Relaxed surfaces of GaPt3Fe4 (I4/mmm)

Miller indices refer to the conventional cell with roughly a = 5.4 Å, c = 7.6 Å. A slab's termination, or an adsorbate's site, needn't be the most stable one. Unless it was free, the lattice is the bulk crystal's, which may come from another functional.

A (101) slab (12 Fe, 3 Ga and 9 Pt atoms, net moment 38.8 μB), relaxed in r2SCAN with the first 8 atoms held:
24
Lattice="5.3402 0 0 -2.6701 4.6842 0 0 0 25.1892" pbc="T T F"
Fe 1.335 0.82 11.498
Fe 4.005 0.82 11.498
Pt 0 3.162 11.498
Pt 2.67 3.162 11.498
Pt 0 1.64 13.692
Ga 2.67 1.64 13.692
Fe -1.335 3.982 13.692
Fe 1.335 3.982 13.692
Pt 2.67 1.585 7.126
Fe -1.313 3.83 7.142
Fe 1.313 3.83 7.142
Pt 0 1.477 7.2
Fe 1.347 2.328 9.301
Fe 3.993 2.328 9.301
Pt 0 4.665 9.3
Ga 2.67 4.658 9.325
Pt 0 0.128 15.881
Pt 2.67 0.133 15.873
Fe -1.323 2.486 15.899
Fe 1.323 2.486 15.899
Fe 1.302 0.982 17.978
Fe 4.038 0.982 17.978
Pt 2.67 3.214 18.073
Ga 0 3.339 18.249

A (100) slab (16 Fe, 4 Ga and 12 Pt atoms, net moment 52.8 μB), relaxed in r2SCAN:
32
Lattice="5.3402 0 0 0 7.6974 0 0 0 24.9004" pbc="T T F"
Fe 1.305 1.957 7.357
Fe 4.036 1.957 7.357
Ga 0 7.556 8.299
Pt 2.67 0.036 8.38
Pt 0 3.856 8.447
Pt 2.67 3.821 8.547
Fe 1.335 5.8 9.706
Fe 4.005 5.8 9.706
Fe 1.311 1.906 9.79
Fe 4.03 1.906 9.79
Pt 0 3.895 11.132
Ga 2.67 3.898 11.137
Pt 2.67 7.626 11.1
Pt 0 7.695 11.109
Fe 1.358 1.935 12.409
Fe 3.982 1.935 12.409
Fe 1.312 5.784 12.491
Fe 4.028 5.784 12.491
Ga 0 0.05 13.763
Pt 2.67 0.047 13.768
Pt 0 3.777 13.801
Pt 2.67 3.846 13.792
Fe 1.359 5.754 15.11
Fe 3.981 5.754 15.11
Fe 1.335 1.951 15.194
Fe 4.005 1.951 15.194
Pt 0 7.67 16.353
Pt 2.67 0.007 16.453
Pt 0 3.885 16.521
Ga 2.67 3.707 16.602
Fe 1.365 5.806 17.544
Fe 3.975 5.806 17.544

A (112) slab (16 Fe, 4 Ga and 12 Pt atoms, net moment 52.3 μB), relaxed in r2SCAN:
32
Lattice="5.3918 0 0 0 7.5522 0 0 0 25.0016" pbc="T T F"
Ga 4.064 5.867 7.208
Pt 1.399 5.996 7.249
Fe 5.36 0.259 8.54
Pt 0.042 3.99 8.453
Fe 2.659 4.018 8.53
Fe 2.551 0.177 8.658
Pt 4.029 2.116 9.687
Fe 1.35 2.154 9.768
Fe 1.332 5.827 9.873
Pt 4.041 5.849 9.868
Fe 0.115 0.229 11.03
Fe 0.034 3.978 11.127
Pt 2.803 0.237 11.197
Ga 2.724 3.98 11.217
Pt 1.409 2.106 12.48
Fe 4.124 2.115 12.455
Pt 1.441 5.882 12.522
Fe 4.118 5.891 12.546
Ga 0.126 0.204 13.784
Pt 0.047 4.013 13.805
Fe 2.816 0.202 13.875
Fe 2.735 4.005 13.972
Fe 1.517 2.051 15.129
Pt 4.201 2.073 15.134
Fe 1.5 5.93 15.234
Pt 4.213 5.893 15.315
Fe 0.299 3.953 16.344
Fe 0.191 0.242 16.472
Pt 2.808 0.214 16.548
Fe 2.882 4.035 16.462
Ga 4.177 2.091 17.794
Pt 1.451 2.22 17.753

A (301) slab (24 Fe, 6 Ga and 18 Pt atoms, net moment 78.3 μB), relaxed in r2SCAN with the first 24 atoms held:
48
Lattice="5.3402 0 0 -2.6701 11.8509 0 0 0 25.4929" pbc="T T F"
Fe 1.335 5.324 10.579
Fe 4.005 5.324 10.579
Pt 0 11.249 10.579
Pt 2.67 11.249 10.579
Pt 0 3.148 11.446
Ga 2.67 3.148 11.446
Fe -1.335 9.074 11.446
Fe 1.335 9.074 11.446
Fe 1.335 0.972 12.313
Fe 4.005 0.972 12.313
Pt 0 6.898 12.313
Pt 2.67 6.898 12.313
Fe 1.335 4.722 13.18
Fe 4.005 4.722 13.18
Pt 0 10.648 13.18
Ga 2.67 10.648 13.18
Pt 0 2.547 14.047
Pt 2.67 2.547 14.047
Fe -1.335 8.472 14.047
Fe 1.335 8.472 14.047
Fe 1.335 0.371 14.914
Fe 4.005 0.371 14.914
Ga 0 6.296 14.914
Pt 2.67 6.296 14.914
Fe 1.297 2.104 7.366
Fe 4.038 2.105 7.365
Ga 2.668 11.659 7.836
Pt 2.669 0.011 7.962
Pt -0.001 3.752 8.839
Pt 2.669 3.692 8.933
Fe -1.307 9.663 8.957
Fe 1.307 9.663 8.956
Ga 0 7.413 9.57
Fe 1.304 1.547 9.717
Fe 4.036 1.547 9.716
Pt 2.67 7.544 9.683
Pt 2.671 10.041 15.714
Fe 1.361 4.096 15.764
Fe 3.979 4.096 15.764
Pt 0 9.963 15.798
Fe -1.356 7.913 16.617
Fe 1.355 7.913 16.616
Ga 2.669 1.769 16.725
Pt -0.001 1.952 16.693
Pt -0.001 5.732 17.388
Pt 2.669 5.748 17.505
Fe 1.369 3.626 18.125
Fe 3.968 3.625 18.124
